Relaxed structures from a DFT study of one added water molecule (whole or as two hydroxyls) in amorphous In-Ga-Zn oxide (In:Ga:Zn = 1:1:2)

They can include metastable forms and reference structures, such as a clean host or a free molecule. Learned potentials proposed many of the starting structures, and made any amorphous part.

A periodic cell (Ga18H2In18O91Zn36), relaxed in r2SCAN:
165
Lattice="12.8108 0 0 0 12.8108 0 0 0 12.8108" pbc="T T T"
O 10.713 0.223 0.072
O 9.656 4.051 0.18
Ga 9.076 12.126 0.211
Zn 0.32 4.232 0.342
O 6.824 5.153 0.299
Zn 7.383 7.059 0.44
O 3.853 9.127 0.386
Ga 3.321 3.181 0.526
O 12.033 5.839 0.51
O 8.841 10.294 0.613
O 2.453 1.614 0.707
O 2.15 4.613 0.719
In 4.359 11.313 0.714
Zn 1.896 8.586 0.775
O 5.048 0.522 0.928
O 12.085 2.673 1.038
Ga 6.792 0.774 1.218
O 4.481 6.126 1.39
Ga 11.541 9.835 1.395
O 0.535 12.537 1.433
Zn 7.301 9.959 1.598
O 7.168 2.592 1.677
Ga 10.561 3.522 1.712
Zn 4.766 8.114 1.759
In 11.534 0.632 2.027
Ga 2.75 5.766 2.018
O 6.831 8.034 1.978
O 10.888 8.187 1.966
O 0.561 9.547 2.036
O 8.219 12.623 1.974
O 4.34 3.214 2.096
In 5.978 4.452 2.08
Zn 3.592 0.893 2.224
O 5.808 10.817 2.194
Zn 11.602 6.385 2.316
O 1.918 7.371 2.252
O 9.921 1.995 2.439
O 11.014 11.298 2.402
O 3.223 11.701 2.466
O 10.56 4.868 2.928
In 1.251 11.319 2.945
Zn 9.302 11.57 3.277
In 8.196 1.814 3.479
O 2.65 4.95 3.648
Ga 0.787 8.29 3.591
Zn 4.605 10.747 3.639
O 6.775 5.396 3.693
Zn 10.281 8.61 3.701
O 4.646 8.676 3.656
Zn 3.626 3.325 3.927
O 12.013 0.974 4.023
O 3.039 1.498 4.016
O 12.789 6.549 4.032
In 6.444 7.446 4.012
O 6.326 0.9 4.267
O 9.074 9.939 4.25
O 2.084 9.265 4.511
Zn 9.617 4.72 4.56
O 12.07 8.99 4.604
O 9.037 0.177 4.67
O 9.744 6.899 4.665
In 1.063 1.377 4.784
Ga 1.222 5.318 4.811
O 1.159 12.023 4.844
O 0.589 3.567 4.88
O 8.369 3.27 5.02
Zn 4.534 0.795 5.146
Ga 3.546 8.168 5.147
H 8.978 7.24 5.202
O 4.143 11.656 5.279
Zn 10.862 0.439 5.441
O 4.793 3.706 5.449
Zn 6.684 4.278 5.361
Ga 7.375 12.787 5.488
O 2.437 6.669 5.604
O 5.07 7.047 5.61
O 7.593 8.056 5.665
O 6.962 11.031 5.792
Zn 4.072 5.459 5.851
In 11.548 6.681 5.885
Ga 8.275 9.754 5.866
In 2.29 10.839 6.101
Ga 11.892 9.851 6.2
O 10.498 4.878 6.385
O 10.938 11.447 6.367
In 12.281 3.39 6.645
Zn 5.234 10.673 6.557
O 0.337 5.532 6.717
O 3.787 9.344 6.671
O 0.812 1.553 6.818
O 10.679 1.844 6.834
Zn 8.794 2.416 6.844
O 7.443 1.001 6.99
O 4.214 1.265 7.036
O 7.058 5.247 6.95
Zn 6.521 7.081 7.029
O 11.066 8.355 7.036
O 0.575 10.179 7.191
H 11.037 11.699 7.311
Zn 4.279 3.213 7.404
Zn 1.917 6.322 7.511
Zn 8.914 5.3 7.551
O 3.542 4.995 7.73
O 8.811 9.881 7.65
Zn 2.361 1.092 7.826
O 2.35 11.893 8.239
O 5.591 11.305 8.332
In 5.872 0.748 8.353
Ga 9.83 8.458 8.42
O 8.573 3.561 8.462
O 8.685 7.02 8.491
Zn 3.974 8.685 8.506
Zn 11.388 1.375 8.614
Ga 0.587 11.34 8.63
O 12.403 3.162 8.724
O 5.602 7.602 8.663
O 2.374 7.648 8.75
O 5.534 2.81 8.931
O 11.885 12.354 8.92
In 7.585 10.86 9.03
Zn 4.563 5.91 9.068
O 2.584 2.212 9.381
Ga 7.001 3.743 9.484
Zn 3.912 11.6 9.471
O 7.422 12.8 9.643
In 12.358 4.873 9.847
O 10.672 8.803 9.989
O 6.285 5.338 10.117
In 7.267 7.27 10.065
O 4.71 0.397 10.223
Zn 0.955 2.245 10.227
Zn 9.65 3.442 10.157
O 3.833 9.729 10.219
O 10.371 5.186 10.286
O 0.22 6.714 10.253
O 7.722 9.293 10.304
O 0.431 10.523 10.275
O 10.463 1.7 10.384
Zn 4.171 2.3 10.438
Ga 2.003 7.135 10.48
Zn 8.742 0.88 10.697
O 3.489 6.13 10.752
Zn 12.423 8.682 10.836
O 7.843 2.883 10.923
O 9.519 11.571 11.056
In 11.625 11.856 11.103
Zn 2.117 10.239 11.193
Zn 6.165 12.502 11.274
O 0.311 0.657 11.407
O 0.073 3.526 11.359
Ga 4.982 9.181 11.615
In 9.426 9.429 11.586
O 1.485 8.445 11.724
O 5.91 7.595 11.797
O 4.45 3.485 11.939
Zn 11.592 1.975 12.036
In 5.005 5.559 12.017
O 8.815 7.311 11.983
O 5.804 10.763 12.042
In 10.305 5.888 12.231
O 2.658 11.706 12.264
O 7.633 0.418 12.367
O 11.525 9.897 12.356
Zn 7.839 3.451 12.748
Ga 1.506 0.238 12.773

A periodic cell (Ga18H2In18O91Zn36), relaxed in HSE06:
165
Lattice="12.8108 0 0 0 12.8108 0 0 0 12.8108" pbc="T T T"
O 10.718 0.238 0.093
O 9.621 4.072 0.22
Ga 9.097 12.129 0.238
Zn 0.296 4.241 0.349
O 6.798 5.152 0.294
Zn 7.368 7.056 0.425
O 3.838 9.126 0.378
Ga 3.307 3.193 0.523
O 11.996 5.84 0.506
O 8.824 10.3 0.591
O 2.472 1.61 0.686
O 2.129 4.608 0.728
In 4.357 11.317 0.705
Zn 1.882 8.587 0.774
O 5.061 0.506 0.944
O 12.061 2.684 1.048
Ga 6.802 0.772 1.205
O 4.457 6.128 1.373
Ga 11.545 9.843 1.397
O 0.54 12.57 1.456
Zn 7.294 9.941 1.588
O 7.16 2.584 1.684
Ga 10.542 3.524 1.726
Zn 4.762 8.115 1.747
In 11.536 0.65 2.038
Ga 2.733 5.771 2.012
O 6.822 8.021 1.974
O 10.904 8.206 1.986
O 0.565 9.572 2.045
O 8.213 12.626 1.981
O 4.331 3.23 2.086
In 5.964 4.45 2.062
Zn 3.588 0.893 2.217
O 1.879 7.364 2.242
O 5.785 10.781 2.172
Zn 11.587 6.392 2.318
O 11.002 11.315 2.377
O 3.213 11.699 2.447
O 9.919 2 2.469
O 10.565 4.867 2.94
In 1.25 11.339 2.941
Zn 9.313 11.583 3.288
In 8.189 1.807 3.484
O 2.624 4.952 3.637
Ga 0.777 8.304 3.594
Zn 4.577 10.727 3.615
O 6.737 5.399 3.665
Zn 10.298 8.622 3.725
O 4.633 8.655 3.651
Zn 3.614 3.335 3.917
O 12.033 0.956 4.027
O 3.038 1.505 4.013
In 6.423 7.436 3.999
O 12.778 6.572 4.054
O 9.067 9.945 4.242
O 6.342 0.901 4.294
O 2.085 9.253 4.517
Zn 9.648 4.699 4.579
O 12.078 9.026 4.611
O 9.043 0.184 4.681
O 9.761 6.914 4.686
In 1.069 1.382 4.786
Ga 1.206 5.325 4.805
O 1.185 12.028 4.835
O 0.58 3.574 4.887
O 8.37 3.265 5.012
Zn 4.529 0.788 5.147
Ga 3.54 8.16 5.149
H 8.982 7.244 5.196
Zn 6.688 4.286 5.335
O 4.133 11.648 5.26
O 4.793 3.711 5.435
Zn 10.87 0.449 5.451
Ga 7.392 12.796 5.508
O 2.441 6.656 5.598
O 5.064 7.047 5.6
O 7.577 8.058 5.628
Ga 8.261 9.746 5.844
O 6.974 11.044 5.821
Zn 4.072 5.458 5.852
In 11.548 6.676 5.905
In 2.287 10.829 6.087
Ga 11.899 9.852 6.217
O 10.505 4.885 6.396
O 10.963 11.455 6.392
Zn 5.222 10.689 6.539
In 12.306 3.395 6.659
O 0.337 5.534 6.71
O 3.783 9.347 6.662
O 0.848 1.58 6.808
O 10.696 1.863 6.837
Zn 8.802 2.427 6.849
O 7.072 5.261 6.915
O 7.459 1.001 7.011
O 4.244 1.26 7.044
Zn 6.513 7.08 7.008
O 11.086 8.35 7.051
O 0.587 10.19 7.191
H 11.076 11.714 7.328
Zn 4.326 3.214 7.386
Zn 1.928 6.301 7.503
Zn 8.908 5.309 7.558
O 8.806 9.858 7.626
O 3.559 4.987 7.729
Zn 2.384 1.095 7.83
O 2.355 11.895 8.237
O 5.584 11.304 8.316
In 5.894 0.75 8.365
Ga 9.834 8.458 8.422
O 8.557 3.575 8.467
O 8.694 7.023 8.512
Zn 3.966 8.687 8.498
Zn 11.395 1.384 8.618
O 5.606 7.608 8.65
Ga 0.6 11.345 8.63
O 12.419 3.177 8.729
O 2.388 7.623 8.749
O 5.548 2.805 8.933
O 11.911 12.366 8.925
In 7.55 10.822 8.97
Zn 4.553 5.922 9.075
O 2.586 2.178 9.409
Ga 6.997 3.747 9.502
Zn 3.919 11.61 9.464
O 7.443 12.744 9.627
In 12.344 4.857 9.883
O 10.668 8.813 9.99
O 6.287 5.351 10.114
In 7.254 7.287 10.052
O 4.747 0.392 10.218
Zn 0.957 2.239 10.241
Zn 9.623 3.425 10.162
O 0.228 6.689 10.234
O 3.826 9.734 10.212
O 10.371 5.158 10.32
O 7.741 9.3 10.28
O 0.433 10.526 10.271
O 10.464 1.701 10.38
Zn 4.183 2.29 10.44
Ga 1.997 7.127 10.474
Zn 8.786 0.796 10.685
O 3.487 6.138 10.761
Zn 12.419 8.682 10.831
O 7.831 2.88 10.927
O 9.565 11.587 11.077
In 11.649 11.85 11.107
Zn 2.113 10.23 11.193
Zn 6.201 12.473 11.263
O 0.31 0.641 11.425
O 0.072 3.513 11.37
Ga 4.957 9.178 11.614
In 9.425 9.446 11.576
O 1.476 8.435 11.716
O 5.901 7.602 11.778
O 4.429 3.5 11.936
Zn 11.593 1.961 12.045
In 4.996 5.562 12.011
O 8.819 7.324 11.993
O 5.779 10.754 12.031
In 10.271 5.88 12.242
O 2.645 11.695 12.276
O 7.652 0.403 12.366
O 11.528 9.902 12.36
Zn 7.824 3.447 12.749
Ga 1.508 0.233 12.786

A periodic cell (Ga18In18O90Zn36), relaxed in r2SCAN:
162
Lattice="12.8108 0 0 0 12.8108 0 0 0 12.8108" pbc="T T T"
O 9.769 3.896 0.076
Ga 1.527 0.146 0.195
O 10.703 0.286 0.167
O 6.874 5.127 0.25
Ga 9.078 12.146 0.245
Zn 0.318 4.268 0.302
O 11.994 5.86 0.408
Ga 3.314 3.213 0.593
Zn 7.386 7.043 0.557
O 3.953 9.008 0.602
O 2.534 1.591 0.69
O 8.744 10.342 0.657
O 2.124 4.609 0.837
Zn 2.001 8.562 0.822
In 4.393 11.198 0.878
O 5.099 0.393 1.073
Ga 6.81 0.837 1.121
O 12.15 2.702 1.061
O 4.525 5.991 1.422
Ga 11.578 9.89 1.425
O 7.207 2.611 1.627
Ga 10.624 3.558 1.706
O 0.647 12.59 1.751
O 10.862 8.266 1.946
In 6.005 4.462 2.047
O 8.19 12.722 1.999
In 11.581 0.627 2.13
Ga 2.809 5.777 2.112
O 0.578 9.57 2.084
Zn 7.544 9.857 2.071
O 4.364 3.155 2.167
Zn 11.52 6.454 2.184
O 7.052 7.914 2.195
Zn 5.029 8.288 2.162
Zn 3.623 0.985 2.289
O 1.98 7.38 2.324
O 5.71 10.327 2.423
O 10.963 11.322 2.408
O 10.057 2.056 2.527
O 3.374 11.824 2.623
O 10.4 4.992 2.782
In 1.453 11.234 3.113
Zn 9.318 11.647 3.328
In 8.266 1.841 3.381
O 7.088 5.269 3.569
Ga 0.728 8.253 3.556
Zn 10.061 8.631 3.621
Zn 5.075 11.545 3.716
O 2.574 4.923 3.76
O 12.739 6.483 3.857
O 8.633 9.924 3.936
Zn 3.61 3.309 3.973
O 4.895 7.697 4.045
O 2.927 1.542 4.12
O 5.99 0.544 4.216
O 11.902 0.723 4.204
Zn 9.229 4.977 4.295
In 7.124 7.298 4.314
O 2.075 9.328 4.419
O 9.374 7.068 4.582
O 11.981 8.794 4.641
O 8.862 0.26 4.666
Ga 0.991 5.171 4.704
O 0.296 3.457 4.755
In 0.922 1.331 4.902
O 8.283 3.241 4.965
O 1.347 12.058 4.974
Ga 3.494 8.276 5.051
Zn 4.277 0.756 5.334
Zn 6.655 4.268 5.274
Ga 7.224 0.162 5.541
O 4.801 3.831 5.46
O 4.292 11.585 5.49
Zn 10.679 0.169 5.575
O 2.6 6.791 5.649
In 11.343 6.759 5.625
Zn 3.937 5.486 5.774
O 10.371 10.987 5.848
O 7.015 8.82 5.851
Ga 8.566 10.099 5.878
O 10.336 4.953 6.134
O 7.121 5.921 6.218
Ga 11.72 9.794 6.202
In 2.39 10.845 6.254
Zn 5.542 10.358 6.448
O 7.288 11.363 6.356
In 11.943 3.434 6.492
O 0.304 5.604 6.463
O 3.838 9.246 6.645
O 10.508 1.721 6.819
Zn 8.707 2.453 6.799
O 7.073 1.38 6.882
O 0.639 1.645 6.945
O 11.111 8.225 7.122
O 0.422 10.303 7.096
O 4.022 1.348 7.153
Zn 8.788 5.431 7.291
Zn 6.878 7.541 7.284
Zn 1.777 6.453 7.419
Zn 4.224 3.261 7.477
O 3.557 5.053 7.693
O 8.875 9.748 7.744
Zn 2.18 1.13 7.952
O 8.353 3.781 8.276
O 5.466 11.185 8.311
O 2.302 11.854 8.278
In 5.76 0.703 8.367
O 11.824 3.399 8.544
O 8.546 7.03 8.461
Ga 9.871 8.368 8.491
Zn 3.971 8.7 8.548
Zn 11.488 1.407 8.552
Ga 0.513 11.305 8.639
O 5.601 7.63 8.716
O 2.355 7.654 8.736
In 7.5 10.788 8.872
O 5.456 2.8 9.001
Zn 4.528 5.96 9.073
O 12.016 12.484 9.095
O 2.484 2.191 9.535
Ga 6.933 3.739 9.53
Zn 3.892 11.511 9.488
O 7.396 12.737 9.554
Zn 9.693 3.445 9.823
In 12.332 4.871 9.832
O 6.243 5.357 10.11
O 10.615 8.652 10.123
O 4.679 0.335 10.249
O 10.316 5.213 10.219
O 0.231 6.693 10.239
In 7.268 7.279 10.213
O 7.665 9.335 10.334
O 3.786 9.663 10.323
O 0.41 10.44 10.264
O 10.438 1.718 10.353
Zn 4.148 2.254 10.507
Ga 1.994 7.149 10.483
Zn 8.753 0.817 10.609
Zn 1.047 2.046 10.641
O 7.903 2.875 10.822
O 3.486 6.155 10.765
Zn 12.394 8.652 10.919
O 9.547 11.61 11.128
Zn 2.062 10.234 11.245
In 11.646 11.883 11.175
Zn 6.19 12.382 11.232
O 0.018 3.494 11.321
In 9.358 9.476 11.635
O 0.33 0.565 11.662
Ga 4.946 9.136 11.743
O 1.481 8.409 11.79
O 5.907 7.572 11.89
O 4.433 3.482 11.988
O 8.757 7.295 12.01
Zn 11.377 2.063 12.097
In 4.985 5.567 12.057
O 5.718 10.753 12.114
In 10.236 5.831 12.162
O 7.63 0.409 12.306
O 11.533 9.961 12.388
O 2.579 11.522 12.54
Zn 7.906 3.471 12.649

A periodic cell (Ga18H2In18O91Zn36), relaxed in r2SCAN:
165
Lattice="12.8108 0 0 0 12.8108 0 0 0 12.8108" pbc="T T T"
O 9.727 3.875 0.026
Ga 1.538 0.198 0.1
O 10.574 0.264 0.096
Zn 0.275 4.208 0.283
O 6.832 5.196 0.263
O 11.96 5.834 0.321
Zn 7.386 7.098 0.536
O 3.839 9.067 0.499
Ga 3.264 3.208 0.551
O 8.721 10.33 0.582
O 2.082 4.624 0.729
Zn 1.912 8.55 0.731
In 4.367 11.28 0.727
O 2.451 1.613 0.792
Ga 9.123 12.116 0.778
O 5.062 0.473 0.948
Ga 6.795 0.859 1.004
O 12.033 2.663 1.095
O 4.467 6.049 1.397
Ga 11.479 9.879 1.412
O 7.172 2.632 1.585
O 0.577 12.429 1.561
Ga 10.496 3.513 1.711
O 10.793 8.245 1.944
In 11.627 0.667 1.967
In 5.935 4.486 2.011
Ga 2.736 5.787 2.022
Zn 5.012 8.394 1.963
O 4.325 3.196 2.127
Zn 11.522 6.432 2.104
O 0.458 9.562 2.077
O 8.007 12.782 2.123
O 1.842 7.364 2.215
O 7.035 7.962 2.17
Zn 7.627 9.917 2.164
O 5.747 10.412 2.229
O 10.709 11.404 2.224
Zn 3.673 0.997 2.269
O 3.347 11.786 2.502
O 10.295 5.032 2.66
O 10.027 2.094 2.801
In 1.43 11.208 3.019
In 8.052 1.756 3.404
O 7.041 5.298 3.518
Ga 0.659 8.214 3.516
O 2.465 4.866 3.598
Zn 9.964 8.421 3.637
Zn 4.913 11.227 3.649
O 12.667 6.421 3.808
O 4.832 8.044 3.862
O 8.701 9.893 3.893
O 12.059 0.616 3.991
Zn 3.635 3.397 3.984
Zn 9.966 11.532 4
O 3.073 1.553 4.067
Zn 9.042 5.06 4.088
In 6.828 7.329 4.246
O 6.302 0.847 4.367
O 1.998 9.292 4.382
Ga 0.918 5.036 4.529
O 0.106 3.381 4.613
O 11.959 8.703 4.645
O 9.077 0.342 4.745
In 1.049 1.348 4.747
O 9.382 6.916 4.718
Zn 10.666 1.546 4.854
O 8.344 3.363 4.949
O 1.423 12.07 4.857
Ga 3.453 8.293 5.006
Zn 6.653 4.234 5.249
Zn 4.519 0.845 5.253
O 4.375 11.642 5.364
O 4.806 3.759 5.472
O 2.894 6.703 5.613
Ga 7.479 0.205 5.683
In 11.363 6.657 5.69
O 7.006 8.753 5.832
Ga 8.512 9.94 5.834
O 10.325 10.76 5.805
Zn 4.425 5.661 6.026
O 6.335 6.058 6.015
Ga 11.764 9.688 6.21
In 2.421 10.902 6.184
O 0.517 5.496 6.334
O 7.34 11.322 6.288
Zn 5.548 10.417 6.428
O 3.831 9.319 6.576
O 1.034 1.847 6.72
O 10.622 2.126 6.683
In 12.345 3.494 6.696
O 10.681 5.007 6.739
Zn 8.749 2.719 6.845
O 7.32 1.394 7.042
O 0.396 10.434 7.039
O 4.195 1.292 7.108
O 11.198 8.166 7.188
H 10.13 11.797 7.181
Zn 1.987 6.303 7.312
Zn 6.952 7.413 7.262
Zn 4.234 3.23 7.41
O 8.849 9.641 7.71
O 3.602 5.022 7.757
Zn 2.351 1.123 7.887
O 9.917 12.354 7.976
Zn 9.52 5.355 8.189
O 2.412 11.834 8.182
O 5.519 11.213 8.259
In 5.86 0.77 8.415
Zn 11.13 1.24 8.383
O 8.328 3.822 8.424
O 8.536 7.002 8.488
Ga 9.89 8.345 8.487
Zn 3.955 8.688 8.456
O 2.344 7.622 8.639
Ga 0.604 11.432 8.574
O 12.332 3.101 8.727
O 5.614 7.655 8.684
In 7.544 10.811 8.796
H 10.029 11.81 8.796
O 5.41 2.837 9.003
O 12.518 0.105 9.122
Zn 4.535 5.989 9.107
O 2.431 2.062 9.547
Zn 3.971 11.537 9.455
Ga 6.848 3.773 9.591
O 7.417 12.696 9.616
In 12.394 4.746 9.903
Zn 0.641 1.85 10.076
Zn 9.493 3.274 10.144
O 10.299 5.062 10.122
O 4.726 0.35 10.245
O 6.211 5.413 10.155
O 0.206 6.618 10.2
In 7.212 7.351 10.22
O 10.599 8.48 10.152
O 3.741 9.667 10.221
O 0.357 10.476 10.15
O 10.392 1.614 10.302
O 7.676 9.382 10.304
Ga 1.95 7.153 10.383
Zn 4.056 2.243 10.491
O 9.841 11.442 10.512
Zn 8.916 0.443 10.732
O 3.473 6.255 10.771
O 7.728 2.881 10.926
Zn 12.371 8.639 10.868
Zn 2.036 10.258 11.135
In 11.754 11.858 11.176
Zn 6.243 12.362 11.214
O 12.805 3.37 11.371
In 9.376 9.563 11.546
O 0.231 0.615 11.695
O 1.412 8.446 11.682
Ga 4.861 9.138 11.659
O 5.867 7.618 11.899
Zn 11.448 2.013 12.024
O 4.393 3.499 11.961
O 8.73 7.278 11.96
O 5.662 10.736 12.007
In 4.939 5.595 12.058
In 10.198 5.828 12.09
O 7.751 0.22 12.349
O 2.591 11.617 12.343
O 11.502 9.972 12.375
Zn 7.823 3.53 12.696

A periodic cell (Ga18H2In18O91Zn36), relaxed in HSE06:
165
Lattice="12.8108 0 0 0 12.8108 0 0 0 12.8108" pbc="T T T"
O 9.702 3.87 0.028
Ga 1.534 0.195 0.1
O 10.578 0.255 0.105
Zn 0.252 4.204 0.28
O 6.809 5.191 0.269
O 11.928 5.824 0.315
Zn 7.363 7.095 0.529
O 3.839 9.083 0.494
Ga 3.254 3.217 0.551
O 8.729 10.337 0.573
Zn 1.917 8.547 0.728
In 4.36 11.293 0.712
O 2.465 1.607 0.762
O 2.054 4.606 0.752
Ga 9.127 12.119 0.78
O 5.074 0.462 0.962
Ga 6.801 0.854 1.018
O 12.014 2.652 1.09
O 4.445 6.008 1.382
Ga 11.484 9.88 1.419
O 7.16 2.625 1.599
O 0.581 12.448 1.568
Ga 10.479 3.498 1.7
In 11.626 0.666 1.969
In 5.918 4.481 2.005
Ga 2.72 5.782 2.022
O 10.811 8.252 1.962
Zn 5.02 8.464 1.972
O 4.317 3.196 2.124
Zn 11.509 6.425 2.108
O 0.464 9.575 2.087
O 8.016 12.783 2.126
O 1.835 7.363 2.208
O 7.02 7.965 2.169
Zn 7.637 9.915 2.166
O 5.752 10.434 2.216
O 10.722 11.405 2.23
Zn 3.658 1.003 2.257
O 3.333 11.784 2.48
O 10.284 5.016 2.64
O 10.016 2.086 2.792
In 1.425 11.218 3.011
In 8.056 1.755 3.408
O 7.023 5.308 3.501
Ga 0.659 8.219 3.517
O 2.459 4.88 3.608
Zn 4.896 11.254 3.626
Zn 9.992 8.414 3.665
O 12.67 6.428 3.805
O 4.816 8.079 3.86
O 8.719 9.884 3.884
O 12.07 0.647 3.981
Zn 3.615 3.397 3.977
Zn 9.952 11.525 4.001
O 3.06 1.552 4.065
Zn 9.041 5.069 4.074
In 6.774 7.323 4.23
O 6.313 0.866 4.376
O 1.996 9.293 4.385
Ga 0.903 5.039 4.522
O 0.109 3.385 4.633
O 9.079 0.346 4.744
O 9.464 6.883 4.729
O 11.977 8.698 4.667
In 1.047 1.347 4.755
O 1.411 12.067 4.844
Zn 10.668 1.55 4.855
O 8.337 3.366 4.943
Ga 3.448 8.309 5.016
Zn 6.645 4.24 5.229
Zn 4.518 0.86 5.256
O 4.344 11.656 5.342
O 4.802 3.747 5.462
O 2.921 6.72 5.627
Ga 7.484 0.201 5.678
In 11.385 6.656 5.721
O 7.054 8.703 5.802
Ga 8.501 9.931 5.825
O 10.312 10.743 5.811
Zn 4.423 5.643 6.031
O 6.327 6.056 5.996
Ga 11.759 9.688 6.217
In 2.399 10.906 6.173
O 7.309 11.304 6.219
O 0.525 5.507 6.324
Zn 5.514 10.476 6.431
O 3.823 9.347 6.576
O 1.049 1.851 6.714
O 10.633 2.136 6.685
In 12.355 3.501 6.704
Zn 8.752 2.719 6.844
O 10.726 5.023 6.796
O 0.388 10.445 7.038
O 4.22 1.286 7.121
O 7.344 1.365 7.055
O 11.183 8.18 7.199
H 10.132 11.773 7.181
Zn 2.004 6.295 7.308
Zn 6.959 7.399 7.253
Zn 4.257 3.227 7.408
O 8.817 9.654 7.716
O 3.616 5.016 7.762
Zn 2.364 1.121 7.883
O 9.951 12.337 7.973
Zn 9.526 5.358 8.215
O 2.412 11.826 8.169
O 5.538 11.223 8.262
In 5.885 0.78 8.428
Zn 11.142 1.233 8.38
O 8.327 3.828 8.424
O 8.536 7.009 8.501
Ga 9.872 8.364 8.489
Zn 3.955 8.69 8.454
O 2.361 7.604 8.649
Ga 0.608 11.435 8.573
O 12.361 3.118 8.724
O 5.621 7.659 8.678
In 7.524 10.788 8.826
H 10.039 11.798 8.792
O 5.429 2.838 9
O 12.536 0.109 9.119
Zn 4.528 5.999 9.119
Zn 3.977 11.553 9.443
O 2.44 2.042 9.55
Ga 6.851 3.79 9.591
O 7.429 12.674 9.619
In 12.382 4.737 9.918
Zn 0.647 1.853 10.071
O 10.302 5.051 10.144
O 10.591 8.497 10.149
O 0.36 10.478 10.146
O 4.749 0.357 10.235
Zn 9.478 3.267 10.155
O 6.211 5.423 10.158
O 0.216 6.597 10.189
In 7.206 7.352 10.222
O 3.748 9.681 10.217
O 10.389 1.616 10.296
O 7.689 9.371 10.321
Ga 1.949 7.14 10.384
Zn 4.063 2.248 10.486
O 9.865 11.434 10.519
Zn 8.935 0.417 10.734
O 3.467 6.245 10.784
O 7.713 2.899 10.927
Zn 12.371 8.632 10.856
Zn 2.038 10.247 11.131
In 11.767 11.839 11.18
Zn 6.253 12.377 11.224
O 12.801 3.361 11.368
In 9.388 9.566 11.55
O 0.227 0.594 11.694
O 1.415 8.436 11.675
Ga 4.858 9.147 11.658
O 5.854 7.622 11.887
Zn 11.459 1.988 12.02
O 4.375 3.511 11.962
O 8.724 7.26 11.963
O 5.649 10.747 11.998
In 4.932 5.595 12.06
In 10.171 5.807 12.102
O 2.582 11.613 12.342
O 7.756 0.231 12.359
O 11.509 9.973 12.382
Zn 7.802 3.525 12.704
